Relaxed structures: P3121 BaZnO2(01-12) on F-43m ZnSe(110)

1 cell of BaZnO2(01-12) on 3 of ZnSe(110), with [2-1-10] along [001]; the film is strained by −1.6% and −3.7% in the plane and +2.9% along its normal. The learned potential PET-MAD placed the film on the substrate, for up to three pairs of terminations. DFT then relaxed up to 6 Å on each side of the interface, with the rest of the substrate held and the rest of the film rigid, and the same atoms of each slab alone.

The interface (21 Ba, 42 O, 30 Se and 51 Zn atoms), relaxed in r2SCAN+rVV10:
144
Lattice="0 5.6447 0 -11.9743 0 0 0 0 51.84" pbc="T T F"
Se -7.986 4.357 6.533
Se -3.995 4.357 6.533
Se -0.003 4.357 6.533
Zn -9.983 3.236 7.165
Zn -5.992 3.236 7.165
Zn -2 3.236 7.165
Zn -7.982 5.633 8.602
Zn -3.991 5.633 8.602
Zn 0.001 5.633 8.602
Se -9.979 1.408 8.703
Se -5.988 1.408 8.703
Se -1.996 1.408 8.703
Zn -9.977 2.833 10.701
Zn -5.986 2.833 10.701
Zn -1.994 2.833 10.701
Se -7.982 4.252 10.658
Se -3.991 4.252 10.658
Se 0 4.252 10.658
Zn -7.983 0 12.671
Zn -3.991 0 12.671
Zn 0 0 12.671
Se -9.979 1.411 12.671
Se -5.987 1.411 12.671
Se -1.996 1.411 12.671
Zn -9.979 2.822 14.667
Zn -5.987 2.822 14.667
Zn -1.996 2.822 14.667
Se -7.983 4.234 14.667
Se -3.991 4.234 14.667
Se 0 4.234 14.667
Zn -7.983 0 16.662
Zn -3.991 0 16.662
Zn 0 0 16.662
Se -9.979 1.411 16.662
Se -5.987 1.411 16.662
Se -1.996 1.411 16.662
Zn -9.979 2.822 18.658
Zn -5.987 2.822 18.658
Zn -1.996 2.822 18.658
Se -7.983 4.234 18.658
Se -3.991 4.234 18.658
Se 0 4.234 18.658
Zn -3.981 0.024 20.634
Se -5.995 1.391 20.614
Se -1.976 1.405 20.634
Se -9.99 1.411 20.656
Zn -11.962 5.618 20.687
Zn -8.006 5.638 20.658
Zn -5.956 2.855 22.549
Zn -1.991 2.835 22.598
Se -8.002 4.175 22.617
Se -3.972 4.264 22.621
Zn -10.016 2.757 22.696
Se 0.001 4.234 22.719
Zn -7.849 0 24.508
Se -5.95 1.528 24.547
Zn -3.973 0.074 24.551
Se -2.02 1.585 24.647
Se -9.988 1.304 24.673
Zn -0.141 5.639 24.727
O -7.721 5.08 26.358
O -3.99 5.106 26.453
O -0.406 5.09 26.585
Zn -2.191 4.787 26.967
Zn -9.599 5.22 27.004
Ba -7.938 2.392 27.135
Ba -4.106 2.249 27.167
Ba -11.845 2.427 27.214
Zn -5.943 5.17 27.198
O -9.876 3.741 28.115
O -9.887 0.93 28.25
O -5.885 3.61 28.275
O -2.276 3.517 28.491
O -5.814 0.823 28.69
Zn -9.912 2.231 29.726
Zn -6.191 2.389 29.772
Ba -11.87 5.201 29.767
O -11.756 2.493 29.898
Ba -8.058 5.173 29.935
Ba -4.049 4.965 29.996
Zn -1.7 2.515 30.128
O -8.1 2.456 30.154
O -2.15 0.796 30.832
O -5.478 3.24 31.298
O -10.175 0.448 31.436
O -1.706 3.605 31.748
O -7.499 5.316 32.626
Zn -2.1 5.27 32.56
Ba -7.829 2.259 32.724
Ba -11.772 2.159 32.768
Ba -3.724 2.275 32.845
Zn -5.77 4.595 32.781
Zn -9.466 5.257 32.998
O -4.054 5.345 32.969
O -9.9 3.597 33.798
O -1.365 0.489 34.1
O -6.004 3.27 34.312
O -9.509 0.783 34.624
Zn -9.903 2.448 35.436
O -3.328 2.494 35.502
Ba -7.601 4.981 35.644
Ba -3.658 5.082 35.6
Zn -1.599 1.773 35.657
Ba -11.527 5.098 35.721
O -11.858 2.522 35.845
Zn -5.295 2.434 35.874
O -5.729 0.775 36.674
O -9.168 3.312 36.977
O -1.834 0.448 37.188
O -5.338 3.605 37.501
Zn -5.732 5.27 38.312
O -11.131 5.316 38.378
Ba -3.43 2.159 38.52
Ba -11.462 2.259 38.476
Zn -9.403 4.595 38.533
Ba -7.356 2.275 38.597
O -7.687 5.345 38.722
Zn -1.124 5.257 38.75
O -1.558 3.597 39.55
O -4.997 0.489 39.853
O -9.62 3.28 40.041
O -1.163 0.774 40.355
Zn -1.528 2.422 41.205
O -6.955 2.533 41.264
Ba -3.216 5.06 41.307
Zn -5.245 1.805 41.434
Ba -11.193 4.947 41.382
Ba -7.315 5.114 41.362
Zn -8.949 2.461 41.642
O -3.493 2.471 41.594
O -9.361 0.74 42.245
O -0.818 3.131 42.829
O -5.428 0.528 43.019
O -9.06 3.642 43.248
Zn -1.098 4.781 43.916
O -2.866 5.18 43.966
Zn -9.418 5.33 44.041
Ba -3.088 2.139 44.17
Zn -4.831 4.877 44.177
O -11.439 5.435 44.246
Ba -7.115 2.182 44.333
Ba -10.868 2.298 44.651
O -5.029 3.34 45.059
O -8.936 0.937 45.311

The strained slab of P3121 BaZnO2(01-12) alone (21 Ba, 42 O and 21 Zn atoms), relaxed in r2SCAN+rVV10:
84
Lattice="0 5.6447 0 -11.9743 0 0 0 0 33.6" pbc="T T F"
O -6.271 0.913 7.146
O -10.165 3.326 7.397
Ba -4.332 2.282 7.821
Ba -8.075 2.169 8.149
O -3.76 5.42 8.206
Ba -0.123 2.133 8.3
Zn -10.347 4.872 8.266
Zn -5.792 5.3 8.412
Zn -2.113 4.785 8.507
O -0.338 5.168 8.483
O -6.124 3.606 9.212
O -9.767 0.52 9.438
O -2.383 3.139 9.608
O -5.847 0.713 10.202
Zn -6.237 2.433 10.825
O -11.701 2.459 10.881
Zn -9.948 1.785 11.035
Ba -3.996 4.92 11.063
Ba -0.021 5.046 11.143
Ba -7.882 5.088 11.113
Zn -1.706 2.41 11.245
O -8.233 2.508 11.212
O -2.073 0.761 12.085
O -5.572 3.286 12.406
O -10.184 0.437 12.581
O -1.715 3.595 12.893
Zn -2.108 5.26 13.705
O -7.508 5.306 13.771
Ba -11.781 2.148 13.913
Ba -7.838 2.249 13.869
Zn -5.779 4.585 13.926
Ba -3.732 2.265 13.99
Zn -9.475 5.247 14.143
O -4.063 5.335 14.115
O -9.909 3.587 14.943
O -1.374 0.479 15.246
O -6.013 3.26 15.458
O -9.518 0.773 15.77
Zn -9.912 2.438 16.581
O -3.337 2.484 16.647
Ba -3.667 5.072 16.745
Zn -1.608 1.762 16.803
Ba -7.61 4.971 16.789
Ba -11.536 5.088 16.866
Zn -5.304 2.424 17.02
O -11.867 2.512 16.991
O -5.738 0.765 17.82
O -9.177 3.301 18.122
O -1.843 0.437 18.334
O -5.347 3.595 18.646
O -11.14 5.306 19.524
Zn -5.741 5.26 19.458
Ba -11.471 2.249 19.622
Ba -3.439 2.148 19.666
Ba -7.365 2.265 19.743
Zn -9.412 4.585 19.679
Zn -1.133 5.247 19.896
O -7.696 5.335 19.867
O -1.567 3.587 20.696
O -5.006 0.479 20.998
O -9.629 3.27 21.187
O -1.171 0.764 21.5
Zn -1.537 2.412 22.351
O -6.963 2.522 22.409
Ba -11.202 4.937 22.527
Ba -7.324 5.104 22.508
Ba -3.225 5.05 22.452
Zn -5.253 1.795 22.579
O -3.502 2.46 22.74
Zn -8.958 2.451 22.788
O -9.369 0.73 23.391
O -0.827 3.121 23.975
O -5.437 0.518 24.165
O -9.069 3.631 24.393
Zn -1.107 4.771 25.061
O -2.875 5.169 25.111
Zn -9.427 5.32 25.186
Ba -3.097 2.128 25.316
Zn -4.84 4.867 25.323
O -11.448 5.425 25.392
Ba -7.124 2.172 25.479
Ba -10.877 2.288 25.796
O -5.037 3.329 26.204
O -8.945 0.926 26.457
